Relaxed structures from a DFT study of these cases:
- the reaction Ru(EtCp)2 → Ru(EtCp)* + EtCp* (Ru(EtCp)2 = bis(ethylcyclopentadienyl)ruthenium) on bare W(110)
- the reaction Ru(EtCp)2 → C14H17Ru* + H* (by C-H scission; Ru(EtCp)2 = bis(ethylcyclopentadienyl)ruthenium) on bare W(110)
- bis(ethylcyclopentadienyl)ruthenium adsorbed on bare W(110)

They can include metastable forms and reference structures, such as a clean host or a free molecule. Learned potentials proposed many of the starting structures, and made any amorphous part.

A slab (C14H18RuW64), relaxed in r2SCAN+rVV10 with the first 32 atoms held:
97
Lattice="10.9511 0 0 -3.6504 10.3248 0 0 0 30" pbc="T T F"
W 0.913 1.291 6
W 3.65 1.291 6
W 6.388 1.291 6
W 9.126 1.291 6
W 0 3.872 6
W 2.738 3.872 6
W 5.476 3.872 6
W 8.213 3.872 6
W -0.913 6.453 6
W 1.825 6.453 6
W 4.563 6.453 6
W 7.301 6.453 6
W -1.825 9.034 6
W 0.913 9.034 6
W 3.65 9.034 6
W 6.388 9.034 6
W 0 0 8.235
W 2.738 0 8.235
W 5.476 0 8.235
W 8.213 0 8.235
W -0.913 2.581 8.235
W 1.825 2.581 8.235
W 4.563 2.581 8.235
W 7.301 2.581 8.235
W -1.825 5.162 8.235
W 0.913 5.162 8.235
W 3.65 5.162 8.235
W 6.388 5.162 8.235
W -2.738 7.744 8.235
W 0 7.744 8.235
W 2.738 7.744 8.235
W 5.476 7.744 8.235
W 0.913 1.29 10.484
W 3.654 1.289 10.478
W 6.386 1.29 10.47
W 9.126 1.293 10.478
W -0.002 3.871 10.477
W 2.738 3.861 10.468
W 5.468 3.876 10.482
W 8.215 3.871 10.474
W 1.831 6.446 10.477
W -0.914 6.455 10.468
W 4.559 6.456 10.483
W 7.294 6.459 10.481
W -1.823 9.032 10.478
W 0.915 9.032 10.478
W 3.659 9.031 10.478
W 6.398 9.038 10.469
W 8.215 0.022 12.616
W -0.909 2.578 12.65
W 1.827 2.579 12.635
W 4.567 2.571 12.637
W 7.303 2.578 12.648
W 6.43 5.138 12.626
W -1.823 5.162 12.644
W 0.893 5.152 12.611
W -2.726 7.741 12.639
W -0.005 7.742 12.649
W 2.701 7.769 12.648
W -3.649 10.323 12.636
W -0.909 10.323 12.646
W 5.477 0.004 12.652
W 3.676 5.158 12.707
W 5.488 7.723 12.707
C 3.837 6.96 14.507
H 2.895 7.626 14.653
H 2.846 4.989 15.14
C 3.76 5.567 15.07
C 5.117 7.502 15.079
H 5.356 8.556 15.156
H 5.939 3.435 15.618
H 0.799 6.198 15.678
C 4.964 5.283 15.825
C 5.772 6.452 15.82
H 3.543 2.846 15.854
H 6.752 6.537 16.266
C 5.335 3.95 16.382
H -0.652 5.496 16.387
C 0.153 6.212 16.562
H -0.293 7.207 16.616
C 4.143 3.075 16.74
Ru 3.882 6.92 16.8
H 1.583 8.683 17.077
H 4.475 2.124 17.157
H 5.991 4.097 17.245
H 3.498 3.569 17.472
C 2.279 8.113 17.676
H 1.279 4.827 17.774
C 0.936 5.865 17.822
H 3.951 9.567 18.002
C 2.118 6.746 18.076
C 3.541 8.581 18.157
H 0.27 5.922 18.693
C 3.29 6.384 18.815
C 4.166 7.512 18.866
H 3.473 5.418 19.262
H 5.13 7.55 19.349

A slab (C14H18RuW64), relaxed in r2SCAN+rVV10 with the first 32 atoms held:
97
Lattice="10.9511 0 0 -3.6504 10.3248 0 0 0 30" pbc="T T F"
W 0.913 1.291 6
W 3.65 1.291 6
W 6.388 1.291 6
W 9.126 1.291 6
W 0 3.872 6
W 2.738 3.872 6
W 5.476 3.872 6
W 8.213 3.872 6
W -0.913 6.453 6
W 1.825 6.453 6
W 4.563 6.453 6
W 7.301 6.453 6
W -1.825 9.034 6
W 0.913 9.034 6
W 3.65 9.034 6
W 6.388 9.034 6
W 0 0 8.235
W 2.738 0 8.235
W 5.476 0 8.235
W 8.213 0 8.235
W -0.913 2.581 8.235
W 1.825 2.581 8.235
W 4.563 2.581 8.235
W 7.301 2.581 8.235
W -1.825 5.162 8.235
W 0.913 5.162 8.235
W 3.65 5.162 8.235
W 6.388 5.162 8.235
W -2.738 7.744 8.235
W 0 7.744 8.235
W 2.738 7.744 8.235
W 5.476 7.744 8.235
W 6.389 1.289 10.436
W 0.912 1.29 10.487
W 3.664 1.281 10.501
W 9.115 1.3 10.499
W 0.018 3.862 10.474
W 2.754 3.862 10.473
W 5.488 3.862 10.5
W 8.225 3.89 10.464
W 1.839 6.438 10.473
W -0.912 6.452 10.459
W 4.562 6.455 10.491
W 7.283 6.468 10.473
W -1.841 9.043 10.467
W 0.902 9.017 10.463
W 3.638 9.041 10.499
W 6.373 9.043 10.47
W 10.943 0.017 12.635
W 1.844 2.567 12.649
W 0.956 5.128 12.628
W 3.666 5.142 12.645
W -1.78 5.226 12.559
W -0.046 7.678 12.559
W 8.172 7.776 12.62
W 8.204 0.018 12.678
W -0.901 2.601 12.7
W 4.573 2.57 12.693
W 7.333 2.627 12.691
W 6.4 5.173 12.702
W 2.71 7.723 12.696
W 5.464 7.751 12.662
W -0.918 10.301 12.692
W 1.798 10.275 12.697
C 8.578 3.077 14.512
C 7.317 3.942 14.509
C 0.546 9.831 14.496
H 9.561 3.658 14.577
H 7.506 5.069 14.581
H 1.64 7.849 14.598
C 1.817 8.98 14.565
H -0.431 9.244 14.579
Ru 6.409 1.283 14.794
H 4.873 7.767 14.974
H 5.428 9.418 15.384
C 4.407 0.554 15.532
C 8.342 2.088 15.604
C 6.472 3.354 15.589
C 2.597 9.524 15.724
H 3.634 1.273 15.768
C 4.995 8.502 15.792
H 9.135 1.428 15.935
H 5.555 3.84 15.903
C 5.443 0.154 16.403
C 7.254 2.5 16.425
H 5.714 8.062 16.488
C 3.659 8.76 16.47
H 3.222 7.793 16.763
H 5.608 0.494 17.413
H 3.848 9.3 17.403
C 7.128 2.32 17.903
H 7.492 1.332 18.2
H 6.078 2.386 18.205
H 8.989 3.341 18.365
H 7.575 4.395 18.365
C 7.933 3.399 18.634
H 7.848 3.285 19.716

A slab (C14H18RuW64), relaxed in r2SCAN+rVV10 with the first 32 atoms held:
97
Lattice="10.9511 0 0 -3.6504 10.3248 0 0 0 30" pbc="T T F"
W 0.913 1.291 6
W 3.65 1.291 6
W 6.388 1.291 6
W 9.126 1.291 6
W 0 3.872 6
W 2.738 3.872 6
W 5.476 3.872 6
W 8.213 3.872 6
W -0.913 6.453 6
W 1.825 6.453 6
W 4.563 6.453 6
W 7.301 6.453 6
W -1.825 9.034 6
W 0.913 9.034 6
W 3.65 9.034 6
W 6.388 9.034 6
W 0 0 8.235
W 2.738 0 8.235
W 5.476 0 8.235
W 8.213 0 8.235
W -0.913 2.581 8.235
W 1.825 2.581 8.235
W 4.563 2.581 8.235
W 7.301 2.581 8.235
W -1.825 5.162 8.235
W 0.913 5.162 8.235
W 3.65 5.162 8.235
W 6.388 5.162 8.235
W -2.738 7.744 8.235
W 0 7.744 8.235
W 2.738 7.744 8.235
W 5.476 7.744 8.235
W 0.914 1.29 10.468
W 3.651 1.291 10.473
W 6.388 1.292 10.485
W 9.127 1.289 10.482
W -0.006 3.871 10.474
W 2.734 3.877 10.475
W 5.475 3.874 10.478
W 8.202 3.869 10.467
W -0.903 6.449 10.484
W 7.303 6.449 10.478
W 1.818 6.459 10.484
W 4.564 6.451 10.473
W -1.817 9.032 10.479
W 0.913 9.043 10.47
W 3.651 9.033 10.481
W 6.386 9.036 10.476
W 2.733 0.002 12.632
W 5.472 0.004 12.636
W 1.826 2.561 12.624
W 4.565 2.584 12.641
W 7.301 2.588 12.644
W 10.036 2.557 12.617
W 3.673 5.163 12.637
W 2.753 7.754 12.621
W 8.165 7.773 12.619
W 8.21 0.004 12.653
W 10.945 -0.001 12.654
W 0.941 5.13 12.682
W -1.819 5.196 12.671
W 6.394 5.176 12.651
W -0.016 7.743 12.724
W 5.471 7.754 12.652
C -0.396 5.92 14.501
H -1.452 5.476 14.664
C -0.172 7.311 15.05
H 0.784 4.064 15.135
C 0.763 5.142 15.069
H -0.958 8.049 15.171
H 3.643 5.464 15.402
C 1.651 6.028 15.793
C 1.076 7.326 15.788
H 1.521 8.22 16.199
C 2.998 5.621 16.287
H 3.848 7.573 16.669
H 2.926 4.64 16.767
Ru -0.271 5.975 16.814
H 1.113 2.856 16.994
C 3.661 6.637 17.201
H 7.808 5.892 17.329
H 9.155 3.578 17.456
H 4.621 6.262 17.557
C 8.756 5.742 17.824
C -1.479 4.512 17.896
H -0.061 1.978 17.97
C 0.878 2.533 18.009
H 3.034 6.855 18.069
H 1.657 1.84 18.329
C -1.417 6.748 18.48
C -0.246 4.735 18.596
H -1.687 7.787 18.596
C 0.789 3.719 18.961
H 1.759 4.222 19.027
C -0.219 6.127 18.954
H 0.578 6.615 19.495
H 0.57 3.355 19.973

A slab (C14H18RuW64), relaxed in r2SCAN+rVV10 with the first 32 atoms held:
97
Lattice="10.9511 0 0 -3.6504 10.3248 0 0 0 30" pbc="T T F"
W 0.913 1.291 6
W 3.65 1.291 6
W 6.388 1.291 6
W 9.126 1.291 6
W 0 3.872 6
W 2.738 3.872 6
W 5.476 3.872 6
W 8.213 3.872 6
W -0.913 6.453 6
W 1.825 6.453 6
W 4.563 6.453 6
W 7.301 6.453 6
W -1.825 9.034 6
W 0.913 9.034 6
W 3.65 9.034 6
W 6.388 9.034 6
W 0 0 8.235
W 2.738 0 8.235
W 5.476 0 8.235
W 8.213 0 8.235
W -0.913 2.581 8.235
W 1.825 2.581 8.235
W 4.563 2.581 8.235
W 7.301 2.581 8.235
W -1.825 5.162 8.235
W 0.913 5.162 8.235
W 3.65 5.162 8.235
W 6.388 5.162 8.235
W -2.738 7.744 8.235
W 0 7.744 8.235
W 2.738 7.744 8.235
W 5.476 7.744 8.235
W 6.385 8.996 10.436
W 0.903 1.299 10.494
W 3.63 1.31 10.49
W 6.385 1.299 10.469
W 9.129 1.268 10.459
W 8.236 3.845 10.484
W -0.003 3.873 10.543
W 2.729 3.895 10.474
W 5.48 3.871 10.469
W -0.904 6.445 10.498
W 7.325 6.426 10.477
W 1.822 6.487 10.46
W 4.57 6.451 10.47
W -1.813 9.029 10.49
W 3.649 9.032 10.468
W 0.909 9.064 10.451
W 5.457 0.012 12.614
W 7.311 2.547 12.613
W 6.408 5.144 12.614
W 3.679 5.209 12.602
W 5.494 7.709 12.62
W 8.207 7.707 12.637
W 2.759 7.76 12.624
W 7.235 10.229 12.599
W 4.512 10.289 12.609
W 2.774 0.051 12.678
W 4.577 2.607 12.654
W 1.007 5.225 12.701
W 0.04 7.789 12.744
W 9.981 2.468 12.757
W 1.842 2.619 12.755
W -1.803 5.132 12.783
C 0.144 0.985 14.449
C -1.554 6.807 14.439
C 1.641 1.25 14.534
Ru -0.011 4.05 14.64
H 7.165 10.23 14.69
H 2.264 0.349 14.81
C -0.149 7.277 14.81
H -2.363 7.51 14.777
H 4.553 2.079 14.919
H 4.272 3.866 15.01
C -1.697 5.445 15.163
C -0.531 1.951 15.341
H 8.257 5.087 15.404
H -0.138 8.191 15.418
C 1.759 2.367 15.512
C 0.443 6.111 15.539
C 4.301 2.933 15.583
H 9.417 1.76 15.698
H 1.403 6.237 16.031
C 0.488 2.589 16.124
C -0.624 5.351 16.148
C 2.993 2.689 16.308
H 5.143 3.01 16.275
H 2.772 3.551 16.944
H 3.132 1.834 16.987
H 0.388 2.937 17.142
H 9.121 3.174 17.485
H 8.045 4.556 17.64
C -0.807 5.094 17.615
C 9.003 4.146 17.964
H 0.138 4.744 18.044
H -0.994 6.065 18.095
H 8.946 3.988 19.042

A slab (C14H18RuW64), relaxed in r2SCAN+rVV10 with the first 32 atoms held:
97
Lattice="10.9511 0 0 -3.6504 10.3248 0 0 0 30" pbc="T T F"
W 0.913 1.291 6
W 3.65 1.291 6
W 6.388 1.291 6
W 9.126 1.291 6
W 0 3.872 6
W 2.738 3.872 6
W 5.476 3.872 6
W 8.213 3.872 6
W -0.913 6.453 6
W 1.825 6.453 6
W 4.563 6.453 6
W 7.301 6.453 6
W -1.825 9.034 6
W 0.913 9.034 6
W 3.65 9.034 6
W 6.388 9.034 6
W 0 0 8.235
W 2.738 0 8.235
W 5.476 0 8.235
W 8.213 0 8.235
W -0.913 2.581 8.235
W 1.825 2.581 8.235
W 4.563 2.581 8.235
W 7.301 2.581 8.235
W -1.825 5.162 8.235
W 0.913 5.162 8.235
W 3.65 5.162 8.235
W 6.388 5.162 8.235
W -2.738 7.744 8.235
W 0 7.744 8.235
W 2.738 7.744 8.235
W 5.476 7.744 8.235
W 0.91 1.291 10.487
W 3.652 1.287 10.47
W 6.391 1.285 10.477
W 9.133 1.287 10.474
W 0.004 3.888 10.464
W 2.744 3.87 10.484
W 5.479 3.869 10.477
W 8.22 3.87 10.477
W 4.567 6.447 10.481
W -0.913 6.457 10.477
W 1.825 6.452 10.483
W 7.305 6.452 10.469
W -1.84 9.044 10.49
W 0.908 9.035 10.478
W 3.639 9.023 10.461
W 6.386 9.036 10.488
W 2.746 0.012 12.641
W 5.478 0.005 12.648
W 8.204 0.003 12.64
W -0.914 2.597 12.644
W 1.868 2.59 12.62
W 4.576 2.581 12.649
W 7.29 2.592 12.644
W 6.392 5.148 12.644
W 0.912 5.168 12.639
W 3.648 5.16 12.649
W 9.12 5.161 12.648
W -0.002 7.746 12.644
W 2.73 7.74 12.63
W 5.481 7.701 12.625
W 8.215 7.736 12.635
W 10.941 0.011 12.746
H 8.337 0.365 14.592
H 9.856 2.362 14.63
C 9.477 0.125 14.652
C 10.379 1.328 14.671
H 5.953 7.602 15.082
H 2.709 9.859 15.746
C 0.35 1.123 15.786
C 6.242 9.579 15.754
H 1.167 1.785 16.035
C 5.674 8.223 15.967
H 4.581 8.273 15.951
H 6.691 2.281 16.278
C -3.545 10.16 16.347
H 5.069 0.489 16.469
C 2.071 9.953 16.631
Ru 9.34 1.128 16.684
H 1.441 9.063 16.675
H 8.669 3.961 16.963
C 7.415 2.108 17.063
H -2.947 9.7 17.119
H 7.251 7.339 17.161
C 6.173 7.507 17.212
H 5.689 6.536 17.314
C 8.473 3.003 17.421
C 7.494 0.941 17.883
C 2.901 10.103 17.9
H 5.961 8.095 18.109
H 3.474 9.189 18.085
C 9.236 2.382 18.45
C 8.641 1.108 18.726
H 2.232 10.216 18.762
H -0.842 2.793 18.933
H 8.983 0.396 19.464

A slab (C14H18RuW64), relaxed in r2SCAN+rVV10 with the first 32 atoms held:
97
Lattice="10.9511 0 0 -3.6504 10.3248 0 0 0 30" pbc="T T F"
W 0.913 1.291 6
W 3.65 1.291 6
W 6.388 1.291 6
W 9.126 1.291 6
W 0 3.872 6
W 2.738 3.872 6
W 5.476 3.872 6
W 8.213 3.872 6
W -0.913 6.453 6
W 1.825 6.453 6
W 4.563 6.453 6
W 7.301 6.453 6
W -1.825 9.034 6
W 0.913 9.034 6
W 3.65 9.034 6
W 6.388 9.034 6
W 0 0 8.235
W 2.738 0 8.235
W 5.476 0 8.235
W 8.213 0 8.235
W -0.913 2.581 8.235
W 1.825 2.581 8.235
W 4.563 2.581 8.235
W 7.301 2.581 8.235
W -1.825 5.162 8.235
W 0.913 5.162 8.235
W 3.65 5.162 8.235
W 6.388 5.162 8.235
W -2.738 7.744 8.235
W 0 7.744 8.235
W 2.738 7.744 8.235
W 5.476 7.744 8.235
W 9.139 1.325 10.439
W 0.911 1.278 10.457
W 3.666 1.271 10.473
W 6.39 1.287 10.475
W 2.744 3.843 10.464
W 0.002 3.878 10.486
W 5.474 3.884 10.485
W 8.202 3.893 10.475
W 1.833 6.427 10.479
W -0.915 6.453 10.478
W 4.555 6.465 10.509
W 7.273 6.464 10.509
W -1.82 9.028 10.469
W 0.928 9.019 10.483
W 3.656 9.033 10.495
W 6.385 9.043 10.477
W 0.054 0.01 12.604
W 8.291 0.087 12.602
W 1.777 2.548 12.646
W -0.923 2.611 12.617
W 7.307 2.628 12.625
W 0.911 5.143 12.633
W 9.117 5.166 12.641
W 8.2 7.769 12.638
W -0.88 10.317 12.616
W 4.641 2.518 12.659
W 3.608 5.067 12.684
W 6.372 5.214 12.716
W -0.009 7.718 12.654
W 2.701 7.746 12.712
W 1.811 10.29 12.71
W 5.484 7.786 12.777
C 3.961 3.643 14.445
C 4.465 9.297 14.417
C 2.501 4.038 14.506
C 2.948 9.108 14.536
H 8.44 0.063 14.631
H 4.075 2.495 14.569
H 1.817 3.138 14.691
H 2.407 10.096 14.744
Ru 4.113 6.436 14.812
H 0.254 6.961 15.115
H 0.024 8.731 15.093
C 5.094 8.373 15.398
C 4.657 4.404 15.517
C 2.478 5.054 15.591
C 0.232 7.868 15.738
C 2.801 8.182 15.7
H 6.134 8.48 15.679
H 5.671 4.154 15.804
H 1.549 5.463 15.966
C 4.069 7.968 16.311
C 3.687 4.996 16.378
H -0.619 7.767 16.415
C 1.536 8.057 16.496
H 1.457 8.988 17.079
H 1.657 7.26 17.236
H 4.219 7.668 17.338
H 5.768 6.161 17.783
C 3.816 5.206 17.857
H 5.822 4.447 18.172
H 3.207 6.057 18.177
C 5.256 5.366 18.331
H 3.37 4.334 18.352
H 5.292 5.599 19.395

A slab (C14H18RuW64), relaxed in r2SCAN+rVV10 with the first 32 atoms held:
97
Lattice="10.9511 0 0 -3.6504 10.3248 0 0 0 30" pbc="T T F"
W 0.913 1.291 6
W 3.65 1.291 6
W 6.388 1.291 6
W 9.126 1.291 6
W 0 3.872 6
W 2.738 3.872 6
W 5.476 3.872 6
W 8.213 3.872 6
W -0.913 6.453 6
W 1.825 6.453 6
W 4.563 6.453 6
W 7.301 6.453 6
W -1.825 9.034 6
W 0.913 9.034 6
W 3.65 9.034 6
W 6.388 9.034 6
W 0 0 8.235
W 2.738 0 8.235
W 5.476 0 8.235
W 8.213 0 8.235
W -0.913 2.581 8.235
W 1.825 2.581 8.235
W 4.563 2.581 8.235
W 7.301 2.581 8.235
W -1.825 5.162 8.235
W 0.913 5.162 8.235
W 3.65 5.162 8.235
W 6.388 5.162 8.235
W -2.738 7.744 8.235
W 0 7.744 8.235
W 2.738 7.744 8.235
W 5.476 7.744 8.235
W 0.91 9.069 10.45
W 0.903 1.295 10.504
W 3.627 1.309 10.488
W 6.388 1.293 10.473
W 9.134 1.27 10.467
W 8.229 3.836 10.475
W -0.002 3.865 10.53
W 2.726 3.892 10.463
W 5.473 3.87 10.469
W 7.321 6.432 10.485
W -0.91 6.452 10.503
W 1.824 6.485 10.454
W 4.567 6.451 10.468
W -1.816 9.031 10.503
W 3.652 9.033 10.469
W 6.395 9.001 10.45
W 5.458 0.005 12.649
W 7.322 2.531 12.631
W 4.548 2.62 12.634
W 6.357 5.132 12.622
W 3.658 5.188 12.609
W 5.501 7.701 12.632
W 2.777 7.769 12.616
W 7.247 10.244 12.636
W 4.543 10.28 12.615
W 2.765 0.036 12.684
W 9.053 5.078 12.716
W 0.982 5.243 12.664
W 8.18 7.7 12.679
W 0.082 7.804 12.703
W 9.996 2.482 12.774
W 1.847 2.643 12.767
H 5.841 1.69 13.693
C -1.695 6.461 14.406
C -0.161 6.585 14.417
C 0.185 1.08 14.491
C 1.695 1.241 14.52
Ru -0.081 4.193 14.679
H -2.241 7.424 14.702
H 10.788 0.05 14.795
H 2.3 0.31 14.757
H 4.081 2.419 15.234
C -0.379 2.146 15.377
C 1.958 2.367 15.412
C -1.854 5.378 15.437
H 3.355 4.822 15.48
H 8.139 4.946 15.706
C 0.308 6.132 15.703
H 9.616 1.981 15.861
C 3.306 2.715 15.955
C 0.741 2.769 16.051
H 1.293 6.321 16.109
C 3.493 4.171 16.35
C -0.752 5.442 16.365
H 4.497 4.34 16.743
H 3.469 2.073 16.835
H 0.73 3.146 17.065
H 2.77 4.475 17.111
C -0.813 5.032 17.8
H -1.308 4.059 17.892
H 0.201 4.916 18.195
H 8.358 6.181 18.279
C -1.568 6.07 18.636
H -1.082 7.045 18.569
H -1.601 5.775 19.686

A slab (C14H18RuW64), relaxed in r2SCAN+rVV10 with the first 32 atoms held:
97
Lattice="10.9511 0 0 -3.6504 10.3248 0 0 0 30" pbc="T T F"
W 0.913 1.291 6
W 3.65 1.291 6
W 6.388 1.291 6
W 9.126 1.291 6
W 0 3.872 6
W 2.738 3.872 6
W 5.476 3.872 6
W 8.213 3.872 6
W -0.913 6.453 6
W 1.825 6.453 6
W 4.563 6.453 6
W 7.301 6.453 6
W -1.825 9.034 6
W 0.913 9.034 6
W 3.65 9.034 6
W 6.388 9.034 6
W 0 0 8.235
W 2.738 0 8.235
W 5.476 0 8.235
W 8.213 0 8.235
W -0.913 2.581 8.235
W 1.825 2.581 8.235
W 4.563 2.581 8.235
W 7.301 2.581 8.235
W -1.825 5.162 8.235
W 0.913 5.162 8.235
W 3.65 5.162 8.235
W 6.388 5.162 8.235
W -2.738 7.744 8.235
W 0 7.744 8.235
W 2.738 7.744 8.235
W 5.476 7.744 8.235
W 3.668 9.049 10.445
W 0.919 1.282 10.478
W 3.622 1.312 10.49
W 6.381 1.3 10.468
W 9.122 1.3 10.475
W 0.024 3.835 10.5
W 2.729 3.869 10.512
W 5.479 3.878 10.473
W 8.211 3.874 10.476
W -0.908 6.442 10.474
W 1.813 6.451 10.484
W 4.556 6.46 10.486
W 7.298 6.454 10.476
W -1.82 9.021 10.452
W 0.919 9.032 10.464
W 6.389 9.034 10.476
W 5.509 0.017 12.597
W 8.211 0.012 12.611
W 4.576 2.579 12.643
W 9.993 2.6 12.622
W 6.361 5.164 12.637
W 9.107 5.156 12.628
W -2.722 7.727 12.614
W 5.494 7.741 12.634
W -0.858 10.275 12.615
W 7.27 10.312 12.604
W 7.293 2.582 12.651
W 0.886 5.17 12.72
W 3.627 5.214 12.656
W -0.024 7.741 12.694
W 2.772 7.795 12.657
W 1.834 2.521 13.068
Ru 1.647 6.696 14.519
H 2.899 0.057 14.749
C 2.465 1.088 14.735
H 7.092 10.012 14.745
C 3.259 2.3 14.803
H 4.365 2.329 14.869
C 1.127 1.396 15.164
C 2.376 3.342 15.213
C 1.078 2.798 15.377
H 2.651 4.367 15.38
H 9.295 1.651 15.536
C 0.105 0.387 15.565
H -1.463 7.963 15.568
H 0.199 3.358 15.66
H 1.014 9.337 15.831
C 1.289 8.333 16.12
C 9.812 0.964 16.213
H 3.517 8.438 16.168
H -3.045 10.014 16.249
H -1.545 6.362 16.256
C 2.614 7.865 16.309
C 0.377 7.26 16.375
C -1.113 7.354 16.414
H 9.111 0.165 16.459
C 1.165 6.128 16.737
C 2.537 6.495 16.674
H 3.382 5.858 16.891
H 0.773 5.164 17.027
H 10.063 1.496 17.134
H -2.711 7.993 17.741
C -1.619 7.95 17.729
H -1.233 8.962 17.873
H -1.295 7.351 18.581

A slab (C14H18RuW64), relaxed in r2SCAN+rVV10 with the first 32 atoms held:
97
Lattice="10.9511 0 0 -3.6504 10.3248 0 0 0 30" pbc="T T F"
W 0.913 1.291 6
W 3.65 1.291 6
W 6.388 1.291 6
W 9.126 1.291 6
W 0 3.872 6
W 2.738 3.872 6
W 5.476 3.872 6
W 8.213 3.872 6
W -0.913 6.453 6
W 1.825 6.453 6
W 4.563 6.453 6
W 7.301 6.453 6
W -1.825 9.034 6
W 0.913 9.034 6
W 3.65 9.034 6
W 6.388 9.034 6
W 0 0 8.235
W 2.738 0 8.235
W 5.476 0 8.235
W 8.213 0 8.235
W -0.913 2.581 8.235
W 1.825 2.581 8.235
W 4.563 2.581 8.235
W 7.301 2.581 8.235
W -1.825 5.162 8.235
W 0.913 5.162 8.235
W 3.65 5.162 8.235
W 6.388 5.162 8.235
W -2.738 7.744 8.235
W 0 7.744 8.235
W 2.738 7.744 8.235
W 5.476 7.744 8.235
W 6.387 9.002 10.443
W 0.899 1.295 10.496
W 3.629 1.307 10.48
W 6.387 1.295 10.469
W 9.128 1.269 10.464
W 8.234 3.845 10.486
W -0.003 3.87 10.538
W 2.732 3.897 10.467
W 5.48 3.872 10.471
W -0.906 6.447 10.495
W 7.322 6.429 10.476
W 1.824 6.49 10.455
W 4.571 6.451 10.471
W -1.816 9.027 10.491
W 3.649 9.033 10.471
W 0.91 9.061 10.451
W 5.45 0.013 12.62
W 7.3 2.54 12.622
W 4.571 2.603 12.626
W 6.395 5.139 12.624
W 3.683 5.195 12.614
W 5.492 7.711 12.623
W 8.194 7.711 12.635
W 2.757 7.761 12.621
W 7.23 10.249 12.627
W 4.512 10.292 12.615
W 2.765 0.051 12.662
W 1.85 2.634 12.749
W 1.004 5.237 12.673
W 9.979 2.476 12.767
W -1.81 5.134 12.772
W 0.036 7.784 12.757
C -1.594 6.798 14.444
C 0.128 0.953 14.534
C 1.632 1.174 14.464
Ru 0.006 4.074 14.604
H 2.276 0.305 14.782
C -0.215 7.308 14.839
H -2.428 7.483 14.766
H 7.118 10.238 14.828
H 4.007 2.475 15.081
C -1.71 5.425 15.147
C 1.871 2.397 15.29
C -0.417 1.993 15.434
H 3.266 4.862 15.422
H 8.255 5.036 15.39
H -0.232 8.241 15.416
C 0.389 6.186 15.606
C 3.235 2.74 15.823
H 9.563 1.869 15.897
C 0.683 2.666 16.059
C -0.64 5.342 16.139
H 1.338 6.33 16.111
C 3.422 4.179 16.265
H 4.43 4.339 16.649
H 3.424 2.065 16.673
H 2.708 4.453 17.046
H 0.704 3.044 17.071
C -0.838 4.961 17.574
H -1.382 4.014 17.65
H 8.365 6.213 17.888
H 0.137 4.813 18.048
C -1.599 6.057 18.326
H -1.058 7.004 18.276
H -1.731 5.793 19.377
